Relaxed structures from a DFT study of NH2 adsorbed on TiN(111), with a full layer of NH in the places of the next N

They can include metastable forms and reference structures, such as a clean host or a free molecule. Learned potentials proposed many of the starting structures, and made any amorphous part.

A slab (H14N49O12Ti48), relaxed in r2SCAN+rVV10 with the first 48 atoms held:
123
Lattice="10.3475 0 0 -5.1737 8.9612 0 0 0 27" pbc="T T F"
O 1.725 0 5
O 6.898 0 5
O -0.862 1.494 5
O 4.311 1.494 5
O 1.725 2.987 5
O 6.898 2.987 5
O -0.862 4.481 5
O 4.311 4.481 5
O -3.449 5.974 5
O 1.725 5.974 5
O -0.862 7.468 5
O 4.311 7.468 5
Ti 3.449 0 5.95
Ti 8.623 0 5.95
Ti 0.862 1.494 5.95
Ti 6.036 1.494 5.95
Ti -1.725 2.987 5.95
Ti 3.449 2.987 5.95
Ti 0.862 4.481 5.95
Ti 6.036 4.481 5.95
Ti -1.725 5.974 5.95
Ti 3.449 5.974 5.95
Ti -4.311 7.468 5.95
Ti 0.862 7.468 5.95
N 0 0 7.17
N 5.174 0 7.17
N 2.587 1.494 7.17
N 7.761 1.494 7.17
N 0 2.987 7.17
N 5.174 2.987 7.17
N -2.587 4.481 7.17
N 2.587 4.481 7.17
N 0 5.974 7.17
N 5.174 5.974 7.17
N -2.587 7.468 7.17
N 2.587 7.468 7.17
Ti 1.725 0 8.389
Ti 6.898 0 8.389
Ti -0.862 1.494 8.389
Ti 4.311 1.494 8.389
Ti 1.725 2.987 8.389
Ti 6.898 2.987 8.389
Ti -0.862 4.481 8.389
Ti 4.311 4.481 8.389
Ti -3.449 5.974 8.389
Ti 1.725 5.974 8.389
Ti -0.862 7.468 8.389
Ti 4.311 7.468 8.389
N 3.452 0.001 9.609
N 8.624 0 9.611
N 0.863 1.492 9.609
N 6.04 1.501 9.612
N -1.724 2.988 9.611
N 3.449 2.988 9.61
N 0.855 4.482 9.609
N 6.036 4.481 9.612
N -1.725 5.975 9.61
N 3.448 5.975 9.609
N -4.307 7.462 9.61
N 0.863 7.471 9.608
Ti 5.183 0.013 10.822
Ti 2.589 1.495 10.839
Ti 7.77 1.493 10.832
Ti 0.003 2.98 10.827
Ti 5.166 2.993 10.834
Ti -2.586 4.483 10.831
Ti 2.573 4.481 10.816
Ti 0.003 5.985 10.827
Ti 5.166 5.974 10.831
Ti -2.58 7.475 10.831
Ti 2.588 7.47 10.84
Ti -5.164 8.949 10.822
N 1.721 0.003 12.05
N 4.313 1.492 12.05
N 1.728 2.99 12.045
N 6.898 2.987 12.05
N -0.862 4.48 12.041
N 4.325 4.482 12.049
N -3.449 5.974 12.048
N 1.728 5.974 12.045
N 4.314 7.472 12.049
N -0.868 1.507 12.05
N -0.868 7.456 12.051
N 1.722 8.96 12.05
Ti 3.448 0.007 13.278
Ti 8.622 0.003 13.279
Ti 0.862 1.504 13.282
Ti 6.034 1.49 13.276
Ti 3.455 2.994 13.281
Ti 0.875 4.488 13.258
Ti 3.456 5.976 13.278
Ti -4.313 7.482 13.275
Ti 0.86 7.465 13.29
Ti -1.742 3.035 13.363
Ti 6.097 4.487 13.365
Ti -1.74 5.942 13.353
N 2.588 1.497 14.349
N -2.58 4.483 14.295
N 2.588 4.482 14.347
N 0.012 5.977 14.35
N 2.587 7.468 14.348
N 0 0.002 14.35
N 5.173 0.001 14.35
N 7.759 1.484 14.354
N 0.012 2.989 14.354
N 5.168 2.982 14.354
N 5.167 5.983 14.354
N -2.588 7.48 14.353
H 10.335 0.011 15.365
H 2.578 1.496 15.363
H 7.738 1.483 15.368
H 5.18 2.967 15.368
H 0.043 3.084 15.364
H 2.553 4.48 15.361
H -0.006 5.837 15.359
H 5.176 5.985 15.369
H 2.573 7.444 15.363
H -2.601 7.465 15.367
H -0.011 8.935 15.364
H -1.744 4.563 16.197
N -1.188 4.673 17.05
H -1.305 3.822 17.59
H -1.631 5.407 17.592

A slab (H14N49O12Ti48), relaxed in rev-vdW-DF2 with the first 48 atoms held:
123
Lattice="10.362 0 0 -5.181 8.9737 0 0 0 27.0378" pbc="T T F"
O 1.727 0 5.007
O 6.908 0 5.007
O -0.863 1.496 5.007
O 4.317 1.496 5.007
O 1.727 2.991 5.007
O 6.908 2.991 5.007
O -0.863 4.487 5.007
O 4.317 4.487 5.007
O -3.454 5.982 5.007
O 1.727 5.982 5.007
O -0.863 7.479 5.007
O 4.317 7.479 5.007
Ti 3.454 0 5.958
Ti 8.635 0 5.958
Ti 0.863 1.496 5.958
Ti 6.045 1.496 5.958
Ti -1.727 2.991 5.958
Ti 3.454 2.991 5.958
Ti 0.863 4.487 5.958
Ti 6.045 4.487 5.958
Ti -1.727 5.982 5.958
Ti 3.454 5.982 5.958
Ti -4.317 7.479 5.958
Ti 0.863 7.479 5.958
N 0 0 7.18
N 5.181 0 7.18
N 2.591 1.496 7.18
N 7.772 1.496 7.18
N 0 2.991 7.18
N 5.181 2.991 7.18
N -2.591 4.487 7.18
N 2.591 4.487 7.18
N 0 5.982 7.18
N 5.181 5.982 7.18
N -2.591 7.479 7.18
N 2.591 7.479 7.18
Ti 1.727 0 8.401
Ti 6.908 0 8.401
Ti -0.863 1.496 8.401
Ti 4.317 1.496 8.401
Ti 1.727 2.991 8.401
Ti 6.908 2.991 8.401
Ti -0.863 4.487 8.401
Ti 4.317 4.487 8.401
Ti -3.454 5.982 8.401
Ti 1.727 5.982 8.401
Ti -0.863 7.479 8.401
Ti 4.317 7.479 8.401
N 0.864 1.489 9.626
N 6.045 1.496 9.622
N -1.721 2.981 9.611
N 3.461 3.003 9.61
N 0.864 4.488 9.622
N 6.045 4.493 9.626
N -1.732 5.987 9.626
N 3.459 5.986 9.626
N -4.317 7.479 9.627
N 0.852 7.478 9.611
N -1.733 8.971 9.626
N 3.46 8.972 9.626
Ti 2.612 1.533 10.821
Ti 7.784 1.496 10.848
Ti -0.005 2.983 10.846
Ti 5.176 3.003 10.847
Ti -2.57 4.454 10.819
Ti 2.603 4.489 10.847
Ti -0.006 5.994 10.848
Ti 2.552 7.48 10.819
Ti -0.005 8.965 10.846
Ti 5.205 6.024 10.9
Ti -2.631 7.48 10.897
Ti -5.159 8.94 10.896
N 1.739 0.022 12.052
N -0.859 1.49 12.063
N 4.312 1.498 12.059
N 1.732 2.988 12.059
N 6.912 2.998 12.059
N -0.868 4.488 12.06
N 4.323 4.496 12.064
N -3.439 5.96 12.05
N 1.731 5.99 12.059
N -0.871 7.479 12.063
N 4.291 7.48 12.051
N 1.73 8.97 12.06
Ti 0.894 1.474 13.249
Ti 3.463 8.941 13.25
Ti 3.419 0.014 13.251
Ti 6.047 1.499 13.277
Ti -1.714 2.976 13.316
Ti 3.467 3.013 13.323
Ti 0.865 4.491 13.277
Ti 6.073 4.521 13.256
Ti -1.761 5.974 13.251
Ti 3.469 6.024 13.256
Ti 0.844 7.482 13.317
N 5.177 0.007 14.365
N 2.598 1.51 14.368
N 7.769 1.491 14.365
N 0.008 2.992 14.365
N 5.188 2.994 14.365
N -2.583 4.476 14.369
N 2.589 4.495 14.365
N -0.003 5.978 14.365
N 2.578 7.48 14.369
N -0.058 0.1 14.543
N 5.13 5.894 14.537
N -2.476 7.477 14.543
Ti -4.309 7.499 15.103
H 5.167 0.081 15.387
H -0.364 0.649 15.36
H 7.697 1.443 15.386
H 2.581 1.478 15.391
H 0.078 3.021 15.387
H 5.254 2.955 15.387
H 2.523 4.533 15.387
H 7.769 4.474 15.393
H 4.818 5.354 15.355
H -0.009 5.892 15.386
H -1.85 7.489 15.36
H 2.585 7.469 15.392
N -4.299 7.522 17.025
H -3.63 7.029 17.617
H 5.363 7.968 17.619

A slab (H14N49O12Ti48), relaxed in vdW-DF2 with the first 48 atoms held:
123
Lattice="10.6041 0 0 -5.3021 9.1834 0 0 0 27.6696" pbc="T T F"
O 1.768 0 5.124
O 7.069 0 5.124
O -0.883 1.531 5.124
O 4.418 1.531 5.124
O 1.768 3.061 5.124
O 7.069 3.061 5.124
O -0.883 4.592 5.124
O 4.418 4.592 5.124
O -3.535 6.122 5.124
O 1.768 6.122 5.124
O -0.883 7.653 5.124
O 4.418 7.653 5.124
Ti 3.534 0 6.098
Ti 8.837 0 6.098
Ti 0.883 1.531 6.098
Ti 6.186 1.531 6.098
Ti -1.768 3.061 6.098
Ti 3.534 3.061 6.098
Ti 0.883 4.592 6.098
Ti 6.186 4.592 6.098
Ti -1.768 6.122 6.098
Ti 3.534 6.122 6.098
Ti -4.418 7.653 6.098
Ti 0.883 7.653 6.098
N 0 0 7.348
N 5.302 0 7.348
N 2.651 1.531 7.348
N 7.953 1.531 7.348
N 0 3.061 7.348
N 5.302 3.061 7.348
N -2.651 4.592 7.348
N 2.651 4.592 7.348
N 0 6.122 7.348
N 5.302 6.122 7.348
N -2.651 7.653 7.348
N 2.651 7.653 7.348
Ti 1.768 0 8.597
Ti 7.069 0 8.597
Ti -0.883 1.531 8.597
Ti 4.418 1.531 8.597
Ti 1.768 3.061 8.597
Ti 7.069 3.061 8.597
Ti -0.883 4.592 8.597
Ti 4.418 4.592 8.597
Ti -3.535 6.122 8.597
Ti 1.768 6.122 8.597
Ti -0.883 7.653 8.597
Ti 4.418 7.653 8.597
N 0.885 1.525 9.849
N 6.186 1.531 9.847
N -1.761 3.05 9.832
N 3.542 3.075 9.832
N 0.884 4.593 9.847
N 6.187 4.597 9.849
N -1.772 6.125 9.849
N 3.538 6.126 9.849
N -4.418 7.654 9.85
N 0.871 7.653 9.832
N -1.772 9.182 9.849
N 3.54 9.181 9.849
Ti 7.971 1.531 11.1
Ti 2.679 1.579 11.07
Ti -0.008 3.047 11.099
Ti 5.294 3.078 11.1
Ti -2.625 4.547 11.067
Ti 2.669 4.593 11.1
Ti -0.009 6.138 11.101
Ti 2.6 7.653 11.067
Ti -0.008 9.17 11.099
Ti 5.333 6.176 11.167
Ti -2.707 7.654 11.163
Ti -5.273 9.136 11.163
N 1.788 0.037 12.321
N -0.879 1.524 12.343
N 4.413 1.534 12.337
N 1.773 3.058 12.337
N 7.074 3.067 12.338
N -0.889 4.591 12.338
N 4.424 4.601 12.344
N -3.512 6.085 12.32
N 1.77 6.129 12.338
N -0.891 7.654 12.343
N 4.375 7.654 12.32
N 1.769 9.179 12.338
Ti 3.492 0.01 13.555
Ti 0.914 1.499 13.555
Ti 6.188 1.534 13.592
Ti 0.886 4.596 13.592
Ti 6.214 4.637 13.561
Ti -1.809 6.117 13.555
Ti 3.559 6.17 13.561
Ti 3.551 9.145 13.555
Ti -1.755 3.047 13.652
Ti 3.547 3.082 13.659
Ti 0.865 7.657 13.652
N 5.299 0.005 14.678
N 2.659 1.545 14.681
N 7.951 1.527 14.678
N 0.006 3.061 14.678
N 5.307 3.064 14.679
N -2.644 4.58 14.683
N 2.651 4.597 14.679
N -0.002 6.119 14.678
N 2.637 7.653 14.682
N 10.555 0.08 14.873
N 5.26 6.05 14.868
N -2.558 7.65 14.873
Ti -4.408 7.673 15.477
H 5.278 0.079 15.695
H -0.348 0.617 15.694
H 2.639 1.511 15.7
H 7.891 1.472 15.694
H 5.38 3.04 15.696
H 0.081 3.08 15.695
H 2.594 4.649 15.696
H 7.945 4.592 15.702
H 4.953 5.518 15.687
H -0.02 6.039 15.694
H 2.657 7.646 15.702
H -1.944 7.66 15.694
N -4.393 7.698 17.424
H -3.699 7.252 18.015
H 5.489 8.098 18.016

A slab (H14N49O12Ti48), relaxed in RPBE with the first 48 atoms held:
123
Lattice="10.4686 0 0 -5.2343 9.066 0 0 0 27.3159" pbc="T T F"
O 1.745 0 5.059
O 6.979 0 5.059
O -0.872 1.512 5.059
O 4.361 1.512 5.059
O 1.745 3.022 5.059
O 6.979 3.022 5.059
O -0.872 4.533 5.059
O 4.361 4.533 5.059
O -3.489 6.044 5.059
O 1.745 6.044 5.059
O -0.872 7.555 5.059
O 4.361 7.555 5.059
Ti 3.489 0 6.02
Ti 8.724 0 6.02
Ti 0.872 1.512 6.02
Ti 6.107 1.512 6.02
Ti -1.745 3.022 6.02
Ti 3.489 3.022 6.02
Ti 0.872 4.533 6.02
Ti 6.107 4.533 6.02
Ti -1.745 6.044 6.02
Ti 3.489 6.044 6.02
Ti -4.361 7.555 6.02
Ti 0.872 7.555 6.02
N 0 0 7.254
N 5.234 0 7.254
N 2.617 1.512 7.254
N 7.852 1.512 7.254
N 0 3.022 7.254
N 5.234 3.022 7.254
N -2.617 4.533 7.254
N 2.617 4.533 7.254
N 0 6.044 7.254
N 5.234 6.044 7.254
N -2.617 7.555 7.254
N 2.617 7.555 7.254
Ti 1.745 0 8.487
Ti 6.979 0 8.487
Ti -0.872 1.512 8.487
Ti 4.361 1.512 8.487
Ti 1.745 3.022 8.487
Ti 6.979 3.022 8.487
Ti -0.872 4.533 8.487
Ti 4.361 4.533 8.487
Ti -3.489 6.044 8.487
Ti 1.745 6.044 8.487
Ti -0.872 7.555 8.487
Ti 4.361 7.555 8.487
N 0.873 1.506 9.725
N 6.107 1.512 9.721
N -1.738 3.011 9.709
N 3.497 3.035 9.709
N 0.873 4.534 9.721
N 6.108 4.538 9.725
N -1.749 6.048 9.725
N 3.494 6.048 9.725
N -4.361 7.556 9.727
N 0.86 7.555 9.709
N -1.75 9.064 9.725
N 3.495 9.064 9.725
Ti 2.64 1.551 10.932
Ti -2.595 4.497 10.93
Ti 2.575 7.556 10.93
Ti 7.866 1.512 10.961
Ti -0.007 3.012 10.959
Ti 5.229 3.035 10.96
Ti 2.631 4.535 10.96
Ti -0.007 6.057 10.961
Ti 5.26 6.089 11.017
Ti -2.661 7.558 11.014
Ti -5.21 9.029 11.013
Ti -0.005 9.056 10.959
N 1.76 0.027 12.173
N -0.867 1.504 12.188
N 4.356 1.513 12.183
N 1.749 3.018 12.183
N 6.983 3.03 12.183
N -0.877 4.535 12.184
N 4.368 4.545 12.189
N -3.472 6.018 12.172
N 1.749 6.051 12.183
N -0.882 7.556 12.188
N 4.331 7.557 12.171
N 1.749 9.063 12.184
Ti 3.453 0.016 13.385
Ti 0.905 1.488 13.385
Ti 6.11 1.515 13.415
Ti 0.874 4.538 13.415
Ti 6.137 4.569 13.391
Ti -1.78 6.035 13.386
Ti 3.506 6.089 13.391
Ti 3.5 9.031 13.385
Ti -1.73 3.007 13.46
Ti 3.503 3.046 13.466
Ti 0.852 7.56 13.459
N 5.232 0.007 14.505
N 2.627 1.528 14.507
N 7.849 1.508 14.506
N 0.007 3.024 14.506
N 5.241 3.025 14.506
N -2.609 4.521 14.508
N 2.616 4.54 14.506
N -0.001 6.041 14.506
N 2.603 7.557 14.508
N -0.05 0.086 14.7
N 5.19 5.968 14.694
N -2.518 7.555 14.7
Ti -4.352 7.574 15.296
H 5.22 0.078 15.524
H -0.358 0.634 15.512
H 2.608 1.496 15.527
H 7.78 1.461 15.524
H 0.075 3.05 15.524
H 5.305 2.989 15.524
H 7.847 4.524 15.529
H 2.553 4.578 15.524
H 4.878 5.427 15.507
H -0.008 5.959 15.524
H 2.612 7.547 15.528
H -1.891 7.562 15.513
N -4.345 7.583 17.239
H -3.652 7.133 17.834
H 5.401 7.986 17.835

A slab (H14N49O12Ti48), relaxed in rev-vdW-DF2 with the first 48 atoms held:
123
Lattice="10.362 0 0 -5.181 8.9737 0 0 0 27.0378" pbc="T T F"
O 1.727 0 5.007
O 6.908 0 5.007
O -0.863 1.496 5.007
O 4.317 1.496 5.007
O 1.727 2.991 5.007
O 6.908 2.991 5.007
O -0.863 4.487 5.007
O 4.317 4.487 5.007
O -3.454 5.982 5.007
O 1.727 5.982 5.007
O -0.863 7.479 5.007
O 4.317 7.479 5.007
Ti 3.454 0 5.958
Ti 8.635 0 5.958
Ti 0.863 1.496 5.958
Ti 6.045 1.496 5.958
Ti -1.727 2.991 5.958
Ti 3.454 2.991 5.958
Ti 0.863 4.487 5.958
Ti 6.045 4.487 5.958
Ti -1.727 5.982 5.958
Ti 3.454 5.982 5.958
Ti -4.317 7.479 5.958
Ti 0.863 7.479 5.958
N 0 0 7.18
N 5.181 0 7.18
N 2.591 1.496 7.18
N 7.772 1.496 7.18
N 0 2.991 7.18
N 5.181 2.991 7.18
N -2.591 4.487 7.18
N 2.591 4.487 7.18
N 0 5.982 7.18
N 5.181 5.982 7.18
N -2.591 7.479 7.18
N 2.591 7.479 7.18
Ti 1.727 0 8.401
Ti 6.908 0 8.401
Ti -0.863 1.496 8.401
Ti 4.317 1.496 8.401
Ti 1.727 2.991 8.401
Ti 6.908 2.991 8.401
Ti -0.863 4.487 8.401
Ti 4.317 4.487 8.401
Ti -3.454 5.982 8.401
Ti 1.727 5.982 8.401
Ti -0.863 7.479 8.401
Ti 4.317 7.479 8.401
N 3.454 0.003 9.622
N 0.866 1.498 9.621
N 6.045 1.496 9.623
N -1.726 2.991 9.623
N 3.458 2.998 9.625
N 0.863 4.488 9.624
N 6.045 4.487 9.625
N -1.733 5.983 9.623
N 3.454 5.984 9.625
N -4.317 7.479 9.623
N 0.862 7.479 9.622
N 3.458 8.969 9.622
Ti 0.006 0.009 10.844
Ti 2.597 1.51 10.837
Ti 7.779 1.484 10.834
Ti -2.587 4.482 10.847
Ti 2.585 4.495 10.848
Ti -0.014 5.985 10.837
Ti 5.182 5.984 10.847
Ti -2.585 7.487 10.845
Ti 2.584 7.478 10.845
Ti 5.181 0.003 10.853
Ti 0.002 2.994 10.855
Ti 5.189 2.989 10.85
N 6.91 0.005 12.062
N -0.865 1.499 12.063
N 4.316 1.496 12.065
N 1.727 2.988 12.066
N 6.901 3.005 12.065
N -0.86 4.492 12.065
N 4.317 4.487 12.066
N -3.453 5.983 12.063
N 1.742 5.984 12.066
N -0.859 7.477 12.065
N 4.316 7.478 12.058
N -3.461 8.963 12.064
Ti 3.459 0.003 13.293
Ti 8.638 0.013 13.285
Ti 0.86 1.491 13.306
Ti 6.047 1.502 13.297
Ti -1.728 2.998 13.292
Ti 3.451 2.988 13.291
Ti 0.866 4.488 13.296
Ti -1.716 5.989 13.292
Ti 0.87 7.484 13.292
Ti 6.021 4.54 13.378
Ti 3.506 5.991 13.378
Ti 6.026 7.448 13.357
N 5.181 5.989 14.319
N -0.002 0.014 14.374
N 5.183 0.002 14.374
N 2.591 1.494 14.376
N 7.771 1.499 14.374
N 0 2.994 14.374
N 5.179 2.983 14.38
N -2.578 4.486 14.381
N 2.582 4.48 14.38
N 0.002 5.985 14.376
N -2.58 7.484 14.378
N 2.586 7.49 14.381
H 2.572 1.471 15.4
H 7.787 1.481 15.398
H -0.011 2.965 15.397
H 5.158 2.988 15.404
H -2.578 4.494 15.405
H 2.594 4.459 15.404
H 0.013 5.98 15.4
H -2.592 7.478 15.401
H 2.607 7.539 15.404
H 5.129 8.871 15.396
H 0 8.969 15.398
H 5.038 6.758 16.248
N 4.993 7.35 17.095
H 5.834 7.15 17.642
H 4.205 7.015 17.656

A slab (H14N49O12Ti48), relaxed in vdW-DF2 with the first 48 atoms held:
123
Lattice="10.6041 0 0 -5.3021 9.1834 0 0 0 27.6696" pbc="T T F"
O 1.768 0 5.124
O 7.069 0 5.124
O -0.883 1.531 5.124
O 4.418 1.531 5.124
O 1.768 3.061 5.124
O 7.069 3.061 5.124
O -0.883 4.592 5.124
O 4.418 4.592 5.124
O -3.535 6.122 5.124
O 1.768 6.122 5.124
O -0.883 7.653 5.124
O 4.418 7.653 5.124
Ti 3.534 0 6.098
Ti 8.837 0 6.098
Ti 0.883 1.531 6.098
Ti 6.186 1.531 6.098
Ti -1.768 3.061 6.098
Ti 3.534 3.061 6.098
Ti 0.883 4.592 6.098
Ti 6.186 4.592 6.098
Ti -1.768 6.122 6.098
Ti 3.534 6.122 6.098
Ti -4.418 7.653 6.098
Ti 0.883 7.653 6.098
N 0 0 7.348
N 5.302 0 7.348
N 2.651 1.531 7.348
N 7.953 1.531 7.348
N 0 3.061 7.348
N 5.302 3.061 7.348
N -2.651 4.592 7.348
N 2.651 4.592 7.348
N 0 6.122 7.348
N 5.302 6.122 7.348
N -2.651 7.653 7.348
N 2.651 7.653 7.348
Ti 1.768 0 8.597
Ti 7.069 0 8.597
Ti -0.883 1.531 8.597
Ti 4.418 1.531 8.597
Ti 1.768 3.061 8.597
Ti 7.069 3.061 8.597
Ti -0.883 4.592 8.597
Ti 4.418 4.592 8.597
Ti -3.535 6.122 8.597
Ti 1.768 6.122 8.597
Ti -0.883 7.653 8.597
Ti 4.418 7.653 8.597
N 3.534 0.003 9.846
N 0.887 1.532 9.845
N 6.187 1.531 9.847
N -1.767 3.06 9.847
N 3.539 3.07 9.849
N 0.883 4.593 9.848
N 6.186 4.593 9.85
N -1.776 6.123 9.848
N 3.536 6.123 9.849
N -4.418 7.653 9.848
N 0.882 7.653 9.846
N 3.54 9.177 9.846
Ti 0.011 0.009 11.097
Ti 5.302 0.003 11.108
Ti 2.66 1.55 11.086
Ti 7.963 1.514 11.081
Ti 0.002 3.063 11.109
Ti 5.315 3.057 11.104
Ti 2.643 4.604 11.101
Ti 7.955 4.583 11.101
Ti -0.02 6.124 11.086
Ti 5.303 6.123 11.107
Ti 2.642 7.648 11.098
Ti -2.648 7.665 11.099
N 7.071 0.005 12.34
N -0.886 1.533 12.341
N 4.416 1.531 12.343
N 1.768 3.058 12.344
N 7.064 3.072 12.342
N -0.881 4.596 12.343
N 4.418 4.591 12.345
N -3.533 6.122 12.343
N 1.78 6.124 12.343
N -0.88 7.651 12.343
N 4.416 7.654 12.338
N -3.542 9.174 12.343
Ti 3.539 0.004 13.606
Ti 8.838 0.013 13.59
Ti 0.883 1.528 13.621
Ti 6.189 1.538 13.611
Ti -1.769 3.066 13.605
Ti 3.532 3.059 13.599
Ti 0.885 4.595 13.608
Ti -1.756 6.128 13.601
Ti 0.889 7.656 13.607
Ti 6.158 4.651 13.712
Ti 3.591 6.131 13.709
Ti 6.165 7.62 13.69
N 5.302 6.13 14.633
N -0.001 0.012 14.688
N 5.304 0.002 14.686
N 2.652 1.532 14.689
N 7.954 1.531 14.686
N 0 3.062 14.686
N 5.302 3.054 14.694
N -2.642 4.59 14.694
N 2.644 4.588 14.694
N 0 6.124 14.688
N -2.642 7.659 14.692
N 2.646 7.662 14.694
H 2.643 1.517 15.708
H 7.968 1.514 15.705
H -0.01 3.046 15.705
H 5.278 3.044 15.713
H -2.624 4.596 15.714
H 2.644 4.559 15.713
H 0.009 6.121 15.708
H -2.633 7.652 15.711
H 2.667 7.722 15.711
H 5.235 9.129 15.706
H 0.003 9.179 15.706
H 5.078 6.902 16.703
N 4.977 7.487 17.537
H 4.223 7.091 18.095
H 5.827 7.375 18.085

A slab (H14N49O12Ti48), relaxed in RPBE with the first 48 atoms held:
123
Lattice="10.4686 0 0 -5.2343 9.066 0 0 0 27.3159" pbc="T T F"
O 1.745 0 5.059
O 6.979 0 5.059
O -0.872 1.512 5.059
O 4.361 1.512 5.059
O 1.745 3.022 5.059
O 6.979 3.022 5.059
O -0.872 4.533 5.059
O 4.361 4.533 5.059
O -3.489 6.044 5.059
O 1.745 6.044 5.059
O -0.872 7.555 5.059
O 4.361 7.555 5.059
Ti 3.489 0 6.02
Ti 8.724 0 6.02
Ti 0.872 1.512 6.02
Ti 6.107 1.512 6.02
Ti -1.745 3.022 6.02
Ti 3.489 3.022 6.02
Ti 0.872 4.533 6.02
Ti 6.107 4.533 6.02
Ti -1.745 6.044 6.02
Ti 3.489 6.044 6.02
Ti -4.361 7.555 6.02
Ti 0.872 7.555 6.02
N 0 0 7.254
N 5.234 0 7.254
N 2.617 1.512 7.254
N 7.852 1.512 7.254
N 0 3.022 7.254
N 5.234 3.022 7.254
N -2.617 4.533 7.254
N 2.617 4.533 7.254
N 0 6.044 7.254
N 5.234 6.044 7.254
N -2.617 7.555 7.254
N 2.617 7.555 7.254
Ti 1.745 0 8.487
Ti 6.979 0 8.487
Ti -0.872 1.512 8.487
Ti 4.361 1.512 8.487
Ti 1.745 3.022 8.487
Ti 6.979 3.022 8.487
Ti -0.872 4.533 8.487
Ti 4.361 4.533 8.487
Ti -3.489 6.044 8.487
Ti 1.745 6.044 8.487
Ti -0.872 7.555 8.487
Ti 4.361 7.555 8.487
N 3.489 0.004 9.721
N 0.875 1.513 9.72
N 6.108 1.511 9.722
N -1.744 3.021 9.721
N 3.494 3.03 9.723
N 0.872 4.535 9.722
N 6.107 4.534 9.725
N -1.752 6.045 9.722
N 3.49 6.045 9.725
N -4.361 7.556 9.723
N 0.871 7.555 9.721
N 3.494 9.06 9.721
Ti 2.626 1.528 10.947
Ti 7.861 1.498 10.945
Ti -0.016 6.046 10.947
Ti 0.009 0.009 10.958
Ti 5.235 0.003 10.967
Ti 0.002 3.024 10.968
Ti 5.244 3.019 10.962
Ti -2.613 4.526 10.96
Ti 2.611 4.542 10.961
Ti 5.236 6.047 10.963
Ti -2.614 7.566 10.959
Ti 2.61 7.554 10.958
N 6.981 0.005 12.186
N -0.874 1.514 12.186
N 4.36 1.512 12.188
N 1.746 3.02 12.188
N 6.973 3.036 12.187
N -0.869 4.538 12.187
N 4.362 4.534 12.19
N -3.489 6.045 12.188
N 1.76 6.046 12.188
N -0.868 7.554 12.188
N 4.362 7.556 12.186
N -3.496 9.055 12.188
Ti 3.494 0.004 13.43
Ti 8.724 0.014 13.42
Ti 0.873 1.512 13.437
Ti 6.11 1.518 13.432
Ti -1.744 3.029 13.43
Ti 3.488 3.019 13.427
Ti 0.875 4.536 13.431
Ti -1.733 6.05 13.426
Ti 0.878 7.56 13.431
Ti 6.081 4.589 13.523
Ti 3.546 6.052 13.524
Ti 6.084 7.519 13.515
N -0.001 0.014 14.519
N 5.236 0.003 14.513
N 2.618 1.512 14.516
N 7.852 1.514 14.514
N 0.001 3.024 14.513
N 5.234 3.014 14.52
N -2.606 4.531 14.521
N 2.609 4.528 14.521
N 0.002 6.046 14.516
N 5.235 6.049 14.463
N -2.605 7.562 14.519
N 2.61 7.565 14.521
H 2.604 1.494 15.536
H 7.858 1.502 15.535
H -0.007 3.006 15.534
H 5.213 3.01 15.541
H -2.598 4.54 15.542
H 2.614 4.502 15.541
H 0.011 6.041 15.536
H -2.601 7.551 15.54
H 2.634 7.605 15.54
H 5.19 9.038 15.54
H 0.002 9.062 15.534
H 5.109 6.685 16.757
N 5.03 7.145 17.672
H 4.319 6.627 18.193
H 5.91 6.966 18.16
